Relaxed surfaces of AlPt5GaNi (P4/mmm)

Miller indices refer to the conventional cell with roughly a = 3.9 Å, c = 7.5 Å. A slab's termination, or an adsorbate's site, needn't be the most stable one. Unless it was free, the lattice is the bulk crystal's, which may come from another functional.

A (112) slab with H added as an adsorbate (8 Al, 8 Ga, 1 H, 8 Ni and 40 Pt atoms, net moment 0.3 μB), relaxed in RPBE with the first 32 atoms held:
65
Lattice="5.5771 0 0 0 18.928 0 0 0 21.0618" pbc="T T F"
Ga 2.789 4.782 5.804
Ga 2.789 14.246 5.804
Pt 2.789 0.054 5.869
Pt 1.413 7.13 5.911
Pt 4.164 7.13 5.911
Pt 2.789 9.518 5.869
Pt 1.413 16.594 5.911
Pt 4.164 16.594 5.911
Al 0 0.04 5.984
Pt 1.382 2.505 5.982
Pt 4.195 2.505 5.982
Ni 0 4.806 5.97
Al 0 9.504 5.984
Pt 1.382 11.969 5.982
Pt 4.195 11.969 5.982
Ni 0 14.27 5.97
Pt 1.394 5.398 8.113
Pt 4.183 5.398 8.113
Pt 1.394 14.862 8.113
Pt 4.183 14.862 8.113
Pt 1.394 0.78 8.196
Pt 4.183 0.78 8.196
Ga 0 3.089 8.154
Ni 2.789 3.089 8.154
Pt 0 7.821 8.154
Al 2.789 7.821 8.154
Pt 1.394 10.244 8.196
Pt 4.183 10.244 8.196
Ga 0 12.553 8.154
Ni 2.789 12.553 8.154
Pt 0 17.285 8.154
Al 2.789 17.285 8.154
Pt 1.392 3.728 10.339
Pt 4.184 3.73 10.34
Pt 1.391 13.221 10.34
Pt 4.187 13.224 10.341
Pt 2.786 15.656 10.346
Ni 0 1.443 10.389
Ga 2.789 1.445 10.444
Al -0.001 6.15 10.442
Pt 2.786 6.179 10.357
Pt 1.386 8.612 10.433
Pt 4.191 8.612 10.434
Ga 2.787 10.914 10.393
Ni 5.575 10.908 10.366
Al 5.576 15.626 10.442
Pt 1.39 18.081 10.434
Pt 4.189 18.079 10.435
Al 2.788 4.495 12.545
Pt 1.395 2.036 12.641
Pt 4.175 2.042 12.642
Pt 0.003 4.493 12.642
Pt 1.383 6.876 12.627
Pt 4.188 6.869 12.625
Ni 2.787 9.197 12.565
Pt 1.4 11.487 12.552
Pt 4.167 11.498 12.554
Al 2.79 13.959 12.556
Pt 1.38 16.329 12.613
Pt 4.189 16.317 12.613
Ni 2.791 18.665 12.602
Ga 5.571 9.22 12.742
Pt 0.005 13.935 12.682
Ga 5.575 18.679 12.74
H 2.789 1.35 13.615

A (112) slab with OH added as an adsorbate (8 Al, 8 Ga, 1 H, 8 Ni, 1 O and 40 Pt atoms, net moment 0.3 μB), relaxed in RPBE with the first 32 atoms held:
66
Lattice="5.5771 0 0 0 18.928 0 0 0 21.0618" pbc="T T F"
Ga 2.789 4.782 5.804
Ga 2.789 14.246 5.804
Pt 2.789 0.054 5.869
Pt 1.413 7.13 5.911
Pt 4.164 7.13 5.911
Pt 2.789 9.518 5.869
Pt 1.413 16.594 5.911
Pt 4.164 16.594 5.911
Al 0 0.04 5.984
Pt 1.382 2.505 5.982
Pt 4.195 2.505 5.982
Ni 0 4.806 5.97
Al 0 9.504 5.984
Pt 1.382 11.969 5.982
Pt 4.195 11.969 5.982
Ni 0 14.27 5.97
Pt 1.394 5.398 8.113
Pt 4.183 5.398 8.113
Pt 1.394 14.862 8.113
Pt 4.183 14.862 8.113
Pt 1.394 0.78 8.196
Pt 4.183 0.78 8.196
Ga 0 3.089 8.154
Ni 2.789 3.089 8.154
Pt 0 7.821 8.154
Al 2.789 7.821 8.154
Pt 1.394 10.244 8.196
Pt 4.183 10.244 8.196
Ga 0 12.553 8.154
Ni 2.789 12.553 8.154
Pt 0 17.285 8.154
Al 2.789 17.285 8.154
Pt 1.383 3.766 10.346
Pt 4.181 3.771 10.349
Pt 2.788 6.203 10.339
Ga 2.779 10.939 10.344
Ni 5.567 10.926 10.317
Ga 2.793 1.461 10.384
Ni 5.565 1.459 10.359
Al 5.574 6.166 10.436
Pt 1.371 8.61 10.446
Pt 4.178 8.628 10.447
Pt 1.444 13.226 10.408
Pt 4.237 13.285 10.399
Al 5.563 15.613 10.426
Pt 2.753 15.665 10.353
Pt 1.39 18.113 10.42
Pt 4.194 18.079 10.43
Pt 1.4 1.99 12.548
Pt 1.327 11.303 12.486
Pt 4.127 11.372 12.497
Pt 4.154 2.007 12.557
Al 2.779 4.453 12.565
Pt 1.381 6.797 12.629
Pt 4.197 6.793 12.626
Ni 2.78 9.09 12.596
Pt 4.13 16.297 12.611
Pt 1.272 16.417 12.572
Ni 2.796 18.633 12.58
Pt 0.001 4.417 12.7
Al 2.938 13.891 12.714
Pt 5.541 13.857 12.725
Ga 5.544 9.091 12.788
Ga 5.537 18.698 12.756
O 1.935 13.852 14.234
H 1.994 14.637 14.807

A (112) slab with OH added as an adsorbate (8 Al, 8 Ga, 1 H, 8 Ni, 1 O and 40 Pt atoms, net moment 0.4 μB), relaxed in RPBE with the first 32 atoms held:
66
Lattice="5.5771 0 0 0 18.928 0 0 0 21.0618" pbc="T T F"
Ga 2.789 4.782 5.804
Ga 2.789 14.246 5.804
Pt 2.789 0.054 5.869
Pt 1.413 7.13 5.911
Pt 4.164 7.13 5.911
Pt 2.789 9.518 5.869
Pt 1.413 16.594 5.911
Pt 4.164 16.594 5.911
Al 0 0.04 5.984
Pt 1.382 2.505 5.982
Pt 4.195 2.505 5.982
Ni 0 4.806 5.97
Al 0 9.504 5.984
Pt 1.382 11.969 5.982
Pt 4.195 11.969 5.982
Ni 0 14.27 5.97
Pt 1.394 5.398 8.113
Pt 4.183 5.398 8.113
Pt 1.394 14.862 8.113
Pt 4.183 14.862 8.113
Pt 1.394 0.78 8.196
Pt 4.183 0.78 8.196
Ga 0 3.089 8.154
Ni 2.789 3.089 8.154
Pt 0 7.821 8.154
Al 2.789 7.821 8.154
Pt 1.394 10.244 8.196
Pt 4.183 10.244 8.196
Ga 0 12.553 8.154
Ni 2.789 12.553 8.154
Pt 0 17.285 8.154
Al 2.789 17.285 8.154
Pt 1.383 3.779 10.343
Pt 4.18 3.761 10.336
Pt 2.796 6.207 10.348
Ni 0.013 10.912 10.343
Pt 4.182 13.181 10.303
Ni 0 1.452 10.371
Ga 2.766 1.461 10.393
Al 5.567 6.169 10.45
Pt 1.379 8.613 10.439
Pt 4.183 8.639 10.449
Ga 2.762 10.923 10.382
Pt 1.403 13.259 10.393
Al 0.01 15.628 10.436
Pt 2.825 15.634 10.39
Pt 1.345 18.044 10.449
Pt 4.151 18.107 10.395
Pt 4.168 11.414 12.535
Pt 1.37 11.468 12.541
Pt 1.402 2.07 12.564
Pt 4.163 2.054 12.557
Al 2.786 4.508 12.559
Pt 1.379 6.848 12.633
Pt 4.185 6.872 12.639
Ni 2.756 9.177 12.592
Pt 5.372 13.999 12.592
Pt 1.429 16.413 12.628
Pt 4.249 16.504 12.596
Ni 2.78 18.728 12.557
Pt 5.553 4.488 12.681
Al 2.803 13.745 12.723
Ga 5.576 9.163 12.771
Ga 0.016 18.752 12.773
O 2.134 14.508 14.227
H 2.759 14.965 14.817

A (112) slab (8 Al, 8 Ga, 8 Ni and 40 Pt atoms), relaxed in RPBE with the first 32 atoms held:
64
Lattice="5.5771 0 0 0 18.928 0 0 0 21.0618" pbc="T T F"
Ga 2.789 4.782 5.804
Ga 2.789 14.246 5.804
Pt 2.789 0.054 5.869
Pt 1.413 7.13 5.911
Pt 4.164 7.13 5.911
Pt 2.789 9.518 5.869
Pt 1.413 16.594 5.911
Pt 4.164 16.594 5.911
Al 0 0.04 5.984
Pt 1.382 2.505 5.982
Pt 4.195 2.505 5.982
Ni 0 4.806 5.97
Al 0 9.504 5.984
Pt 1.382 11.969 5.982
Pt 4.195 11.969 5.982
Ni 0 14.27 5.97
Pt 1.394 5.398 8.113
Pt 4.183 5.398 8.113
Pt 1.394 14.862 8.113
Pt 4.183 14.862 8.113
Pt 1.394 0.78 8.196
Pt 4.183 0.78 8.196
Ga 0 3.089 8.154
Ni 2.789 3.089 8.154
Pt 0 7.821 8.154
Al 2.789 7.821 8.154
Pt 1.394 10.244 8.196
Pt 4.183 10.244 8.196
Ga 0 12.553 8.154
Ni 2.789 12.553 8.154
Pt 0 17.285 8.154
Al 2.789 17.285 8.154
Pt 1.389 3.76 10.345
Pt 4.186 3.762 10.348
Pt 2.788 6.198 10.347
Pt 1.393 13.219 10.345
Pt 4.19 13.227 10.344
Pt 2.781 15.662 10.348
Ni 5.574 1.448 10.359
Ga 2.793 1.452 10.387
Al 0.001 6.159 10.447
Pt 1.385 8.617 10.445
Pt 4.191 8.617 10.444
Ga 2.784 10.914 10.39
Ni 5.571 10.91 10.36
Al 5.576 15.625 10.447
Pt 1.39 18.087 10.445
Pt 4.196 18.076 10.444
Pt 1.409 1.992 12.545
Pt 1.387 11.455 12.549
Pt 4.153 11.475 12.55
Pt 4.176 1.997 12.55
Al 2.79 4.475 12.557
Pt 1.384 6.832 12.629
Pt 4.203 6.828 12.628
Ni 2.793 9.16 12.585
Al 2.78 13.941 12.556
Pt 1.368 16.306 12.628
Pt 4.185 16.286 12.63
Ni 2.801 18.62 12.586
Pt 0.007 4.437 12.693
Ga 5.574 9.193 12.75
Pt 0.01 13.908 12.683
Ga 0.001 18.653 12.751
